Relaxed point defects in SnGe3O8 (Immm)

Each is one defect in a periodic cell, named by the atoms that it adds and removes. Nearby atoms may have rearranged, and its site needn't be the most stable one. Unless it was free, the lattice is the bulk crystal's, which may come from another functional.

Te in place of one Sn atom (Ge24O64Sn7Te, charge +2), loosely relaxed in r2SCAN:
96
Lattice="5.9144 6.3218 -6.4235 5.9144 6.3218 6.4235 5.9144 -6.3218 -6.4235" pbc="T T T"
O 10.452 1.883 -9.653
O 13.212 1.883 -9.654
Ge 10.336 -0.001 -9.624
Ge 11.833 3.162 -9.621
O 8.866 -0.001 -8.423
O 8.852 3.19 -7.613
O 11.832 3.159 -7.643
O 14.811 3.19 -7.613
Ge 7.396 -3.105 -6.426
O 7.497 -1.252 -6.425
O 10.258 -1.267 -6.426
Sn 5.917 -0.001 -6.426
Ge 8.882 -0.001 -6.426
O 7.497 1.25 -6.425
O 10.258 1.265 -6.426
Ge 7.395 3.104 -6.426
Ge 10.333 3.161 -6.426
Ge 13.331 3.161 -6.426
O 7.395 5.098 -6.426
O 10.247 5.055 -6.427
O 13.416 5.055 -6.425
O 16.269 5.099 -6.426
O 5.917 -3.156 -5.206
O 5.917 3.153 -5.206
O 8.852 3.191 -5.239
O 11.832 3.158 -5.209
O 14.811 3.19 -5.238
O 5.918 6.321 -4.518
O 8.866 6.32 -4.457
O 14.799 6.321 -4.457
O 5.918 -0.001 -4.409
O 8.867 -0.001 -4.429
O 11.832 6.32 -4.416
Sn 2.96 -3.162 -3.214
O 4.532 -1.898 -3.206
O 7.303 -1.898 -3.207
Ge 4.464 -0.001 -3.211
Ge 7.372 -0.001 -3.211
Ge 10.336 -0.001 -3.227
O 4.532 1.896 -3.206
O 7.303 1.896 -3.207
O 10.452 1.883 -3.197
O 13.212 1.883 -3.198
Sn 2.96 3.16 -3.214
Ge 5.918 3.157 -3.196
Sn 8.875 3.16 -3.214
Ge 11.832 3.162 -3.232
O 4.537 4.436 -3.229
O 7.298 4.436 -3.23
O 10.447 4.423 -3.221
O 13.217 4.424 -3.222
Ge 7.413 6.321 -3.2
Ge 10.378 6.32 -3.218
Ge 13.287 6.321 -3.218
O 10.446 8.217 -3.221
O 13.217 8.217 -3.223
O 5.918 6.321 -2.064
O 2.951 -0.001 -1.971
O 5.918 -0.001 -2.012
O 8.883 -0.001 -1.971
O 8.883 6.32 -2
O 11.832 6.321 -2.02
O 2.938 3.129 -1.189
O 8.897 3.129 -1.189
O 5.917 3.161 -1.219
O 11.832 3.167 -1.221
O 11.832 9.475 -1.222
Te 0.003 -0.001 -0.002
Ge 2.983 -0.001 -0.002
Sn 5.918 -0.001 -0.002
Ge 8.852 -0.002 -0.002
O 1.481 1.22 -0.002
O 10.354 1.221 -0.002
O 4.333 1.264 -0.003
O 7.502 1.264 -0.002
Ge 4.418 3.158 -0.002
Ge 7.416 3.158 -0.002
Ge 10.354 3.215 -0.002
O 7.491 5.055 -0.002
O 10.253 5.069 -0.003
Sn 5.917 6.321 -0.002
Ge 8.868 6.32 -0.002
O 7.491 7.586 -0.002
O 10.252 7.571 -0.003
Ge 10.353 9.425 -0.002
O 2.937 3.129 1.185
O 8.897 3.13 1.185
O 5.917 3.161 1.215
O 8.884 6.32 1.995
O 5.917 6.321 2.06
Sn 2.96 3.16 3.21
Ge 5.918 3.157 3.192
O 4.537 4.436 3.226
O 7.297 4.436 3.225
Ge 7.413 6.32 3.196
O 5.918 6.321 4.514

Te in place of one Sn atom (Ge24O64Sn7Te), loosely relaxed in r2SCAN:
96
Lattice="5.9144 6.3218 -6.4235 5.9144 6.3218 6.4235 5.9144 -6.3218 -6.4235" pbc="T T T"
Ge 10.356 -0.001 -9.61
O 10.446 1.892 -9.636
O 13.218 1.893 -9.637
Ge 11.832 3.156 -9.638
O 8.867 -0.001 -8.407
O 8.883 3.144 -7.625
O 11.832 3.149 -7.648
Ge 7.42 -3.151 -6.426
O 7.488 -1.266 -6.425
O 10.255 -1.264 -6.426
Sn 5.918 -0.002 -6.426
Ge 8.875 -0.001 -6.426
O 7.488 1.263 -6.425
O 10.255 1.261 -6.427
Ge 7.422 3.147 -6.426
Ge 10.342 3.15 -6.427
Ge 13.321 3.15 -6.426
O 7.569 5.036 -6.425
O 10.278 5.045 -6.427
O 13.385 5.047 -6.426
O 16.095 5.035 -6.427
O 5.918 -3.178 -5.208
O 8.884 3.144 -5.227
O 11.831 3.149 -5.203
O 5.917 3.177 -5.211
O 5.917 -0.002 -4.412
O 8.868 -0.001 -4.445
O 5.918 6.321 -4.356
O 8.885 6.321 -4.425
O 11.832 6.32 -4.409
O 14.779 6.321 -4.424
Sn 2.96 -3.162 -3.214
O 4.536 -1.898 -3.218
O 7.299 -1.898 -3.219
Ge 4.458 -0.001 -3.213
Ge 7.377 -0.001 -3.215
Ge 10.357 -0.001 -3.241
O 4.537 1.895 -3.22
O 7.298 1.896 -3.22
O 10.446 1.892 -3.213
O 13.218 1.892 -3.216
Sn 2.96 3.16 -3.214
Ge 5.917 3.164 -3.213
Sn 8.875 3.16 -3.214
Ge 11.832 3.156 -3.216
O 4.531 4.427 -3.212
O 7.303 4.427 -3.214
O 10.451 4.424 -3.208
O 13.213 4.424 -3.209
Ge 7.393 6.321 -3.185
Ge 10.373 6.32 -3.215
Ge 13.291 6.32 -3.214
O 10.451 8.217 -3.209
O 13.213 8.217 -3.21
O 2.97 -0.001 -2.004
O 5.918 0 -2.02
O 8.865 -0.001 -2.003
O 5.917 6.321 -1.999
O 8.883 6.321 -1.984
O 11.831 6.321 -2.016
O 11.833 3.144 -1.218
O 2.969 3.174 -1.201
O 5.918 3.17 -1.226
O 8.865 3.174 -1.201
O 8.865 9.465 -1.2
O 11.833 9.498 -1.219
Te 0.003 -0.002 -0.002
Ge 3.004 -0.001 -0.001
Sn 5.915 -0.002 -0.003
Ge 8.833 -0.001 -0.004
O 1.652 1.282 -0.001
O 4.364 1.274 -0.003
O 7.47 1.273 -0.001
O 10.183 1.283 -0.002
Ge 4.428 3.17 -0.002
Ge 7.406 3.17 -0.002
Ge 10.33 3.171 -0.003
O 7.495 5.058 -0.002
O 10.261 5.056 -0.003
Sn 5.918 6.32 -0.002
Ge 8.874 6.32 -0.002
O 7.495 7.583 -0.002
O 10.261 7.585 -0.003
Ge 10.329 9.47 -0.002
O 2.969 3.175 1.197
O 5.917 3.17 1.22
O 8.866 3.175 1.196
O 8.865 9.466 1.196
O 5.917 6.321 1.995
O 8.883 6.321 1.978
Sn 2.96 3.16 3.21
Ge 5.918 3.164 3.21
O 4.532 4.427 3.209
O 7.304 4.427 3.207
Ge 7.394 6.321 3.181
O 5.919 6.321 4.352
